Relaxed structures: Cmcm ScSi(001) on R-3c CaCO3(10-14)

4 cells of ScSi(001) on 2 of CaCO3(10-14), with [100] along [20-2-1]; the film is strained by +1.3% and +0.9% in the plane and −0.4% along its normal. The learned potential PET-MAD placed the film on the substrate, for up to three pairs of terminations. DFT then relaxed up to 6 Å on each side of the interface, with the rest of the substrate held and the rest of the film rigid, and the same atoms of each slab alone.

The interface (24 C, 24 Ca, 72 O, 28 Sc and 28 Si atoms), relaxed in r2SCAN+rVV10:
176
Lattice="0 8.0444 0 -10.0129 0 0 0 0 43.2" pbc="T T F"
O -5.831 1.812 6.77
O -0.825 1.812 6.77
O -9.201 5.827 6.777
O -4.194 5.827 6.777
O -8.761 2.42 7.349
O -3.755 2.42 7.349
O -6.27 6.442 7.35
O -1.263 6.442 7.35
C -5.043 2.534 7.445
C -0.036 2.534 7.445
C -9.989 6.555 7.446
C -4.982 6.555 7.446
Ca -7.494 0.426 7.524
Ca -2.487 0.426 7.524
Ca -7.532 4.445 7.526
Ca -2.525 4.445 7.526
O -5.521 3.443 8.249
O -0.515 3.443 8.249
O -9.51 7.471 8.242
O -4.503 7.471 8.242
O -6.901 0.83 9.72
O -1.895 0.83 9.72
O -8.123 4.855 9.719
O -3.116 4.855 9.719
C -7.52 1.647 10.499
C -2.514 1.647 10.499
O -8.803 1.677 10.507
O -3.796 1.677 10.507
Ca -5.015 3.685 10.496
Ca -0.008 3.685 10.496
C -7.505 5.67 10.5
O -6.221 5.7 10.509
C -2.498 5.67 10.5
O -1.215 5.7 10.509
Ca -10.009 7.705 10.495
Ca -5.002 7.705 10.495
O -6.85 2.425 11.271
O -1.844 2.425 11.271
O -8.175 6.445 11.273
O -3.168 6.445 11.273
O -9.367 3.927 12.744
O -4.361 3.927 12.744
O -5.652 7.949 12.744
O -0.645 7.949 12.744
O -8.722 0.708 13.521
C -5.006 0.708 13.521
O -3.716 0.708 13.521
C 0 0.708 13.521
Ca -7.51 2.719 13.521
Ca -2.503 2.719 13.521
O -6.297 4.73 13.521
C -5.006 4.73 13.521
O -1.291 4.73 13.521
C 0 4.73 13.521
Ca -7.51 6.741 13.521
Ca -2.503 6.741 13.521
O -5.652 1.512 14.298
O -0.645 1.512 14.298
O -9.367 5.534 14.298
O -4.361 5.534 14.298
O -8.155 3.021 15.759
O -3.149 3.021 15.759
O -6.864 7.043 15.759
O -1.858 7.043 15.759
Ca -5.006 1.813 16.536
Ca 0 1.813 16.536
C -7.51 3.824 16.536
O -6.219 3.824 16.536
C -2.503 3.824 16.536
O -1.212 3.824 16.536
Ca -5.006 5.835 16.536
Ca 0 5.835 16.536
O -8.8 7.846 16.536
C -7.51 7.846 16.536
O -3.794 7.846 16.536
C -2.503 7.846 16.536
O -6.864 0.605 17.313
O -1.858 0.605 17.313
O -8.155 4.627 17.313
O -3.149 4.627 17.313
O -9.319 2.087 18.741
O -4.464 2.087 18.808
O -5.631 6.015 18.768
O -0.607 6.167 18.753
O -1.304 2.855 19.346
C -0.023 2.894 19.436
O -8.7 7.065 19.447
Ca -2.505 0.856 19.54
Ca -2.425 4.891 19.528
C -5.015 6.856 19.515
C -9.982 6.982 19.517
Ca -7.453 1.01 19.572
C -4.984 2.93 19.623
Ca -7.585 5.023 19.628
O -3.728 6.851 19.582
O -6.267 3.059 19.695
O -9.474 3.75 20.212
O -5.687 7.697 20.218
O -4.228 3.629 20.398
O -0.619 7.705 20.351
O -3.287 0.892 21.728
O -8.412 1.633 21.845
O -1.757 5.098 21.773
O -6.466 5.635 22.004
O -8.686 5.784 21.97
O -1.282 1.776 22.104
O -6.226 1.702 22.3
C -2.525 1.69 22.375
C -7.409 2.15 22.45
C -7.559 6.176 22.408
Ca -9.927 3.702 22.515
Ca -5.106 7.667 22.482
Ca -5.036 3.752 22.601
C -2.394 5.823 22.602
Ca -9.913 7.883 22.596
O -3.665 5.649 22.834
O -7.585 3.232 23.168
O -7.496 7.219 23.195
O -3.038 2.44 23.302
O -1.822 6.71 23.333
Sc -3.033 5.924 25.166
Si -9.895 1.663 25.265
Sc -2.993 1.889 25.343
Sc -7.846 3.655 25.314
Si -9.826 5.685 25.296
Sc -7.83 7.662 25.33
Si -4.941 7.891 25.428
Si -5.016 3.863 25.504
Sc -0.614 3.746 27.127
Sc -0.603 7.74 27.139
Si -8.456 1.703 27.151
Si -3.419 3.848 27.196
Si -8.421 5.715 27.187
Si -3.413 7.822 27.193
Sc -5.64 1.781 27.263
Sc -5.633 5.828 27.266
Si -0.031 1.739 29.029
Sc -2.821 1.778 29.037
Sc -7.834 3.747 29.044
Si -0.021 5.755 29.037
Sc -7.833 7.778 29.032
Si -5.011 3.783 29.078
Sc -2.817 5.8 29.056
Si -5.022 7.801 29.074
Sc -5.622 1.746 30.887
Si -8.415 1.767 30.887
Si -3.408 3.778 30.887
Sc -0.616 3.757 30.887
Si -8.415 5.789 30.887
Sc -5.622 5.768 30.887
Si -3.408 7.8 30.887
Sc -0.616 7.779 30.887
Si -10.004 1.754 32.695
Sc -2.791 1.76 32.694
Sc -7.797 3.771 32.694
Si -4.997 3.765 32.695
Si -10.004 5.776 32.695
Sc -2.791 5.782 32.694
Sc -7.797 7.793 32.694
Si -4.997 7.787 32.695
Si -8.408 1.761 34.516
Si -3.402 3.772 34.516
Si -8.408 5.783 34.516
Si -3.402 7.794 34.516
Sc -5.587 1.756 34.556
Sc -0.58 3.767 34.556
Sc -5.587 5.778 34.556
Sc -0.58 7.789 34.556
Sc -2.855 1.76 36.287
Sc -7.862 3.771 36.287
Sc -2.855 5.782 36.287
Sc -7.862 7.793 36.287
Si -9.819 1.758 36.421
Si -4.813 3.769 36.421
Si -9.819 5.78 36.421
Si -4.813 7.792 36.421

The strained slab of Cmcm ScSi(001) alone (28 Sc and 28 Si atoms), relaxed in r2SCAN+rVV10:
56
Lattice="0 8.0444 0 -10.0129 0 0 0 0 25.6" pbc="T T F"
Si -9.809 1.678 7.198
Si -4.803 3.689 7.198
Si -9.809 5.7 7.198
Si -4.803 7.711 7.198
Sc -2.85 1.678 7.347
Sc -7.857 3.689 7.347
Sc -2.85 5.7 7.347
Sc -7.857 7.711 7.347
Si -8.427 1.679 9.116
Sc -5.58 1.677 9.086
Si -3.421 3.69 9.116
Sc -0.574 3.688 9.086
Si -8.427 5.701 9.116
Sc -5.581 5.699 9.086
Si -3.421 7.712 9.116
Sc -0.574 7.71 9.086
Sc -2.802 1.68 10.953
Si -0.007 1.674 10.97
Sc -7.809 3.691 10.953
Si -5.013 3.685 10.97
Sc -2.802 5.702 10.953
Si -0.007 5.697 10.97
Sc -7.809 7.713 10.953
Si -5.013 7.708 10.97
Si -8.397 1.689 12.801
Sc -5.605 1.668 12.801
Si -3.391 3.7 12.801
Sc -0.598 3.679 12.801
Si -8.397 5.711 12.801
Sc -5.605 5.69 12.801
Si -3.391 7.722 12.801
Sc -0.598 7.701 12.801
Si -9.986 1.676 14.609
Sc -2.774 1.682 14.608
Sc -7.78 3.693 14.608
Si -4.98 3.687 14.609
Si -9.986 5.698 14.609
Sc -2.774 5.704 14.608
Sc -7.78 7.715 14.608
Si -4.98 7.709 14.609
Si -8.391 1.683 16.431
Si -3.385 3.694 16.431
Si -8.391 5.705 16.431
Si -3.385 7.716 16.431
Sc -5.57 1.678 16.471
Sc -0.563 3.689 16.471
Sc -5.57 5.7 16.471
Sc -0.563 7.711 16.471
Sc -2.838 1.681 18.201
Sc -7.845 3.693 18.201
Sc -2.838 5.704 18.201
Sc -7.845 7.715 18.201
Si -9.802 1.68 18.335
Si -4.796 3.691 18.335
Si -9.802 5.702 18.335
Si -4.796 7.713 18.335
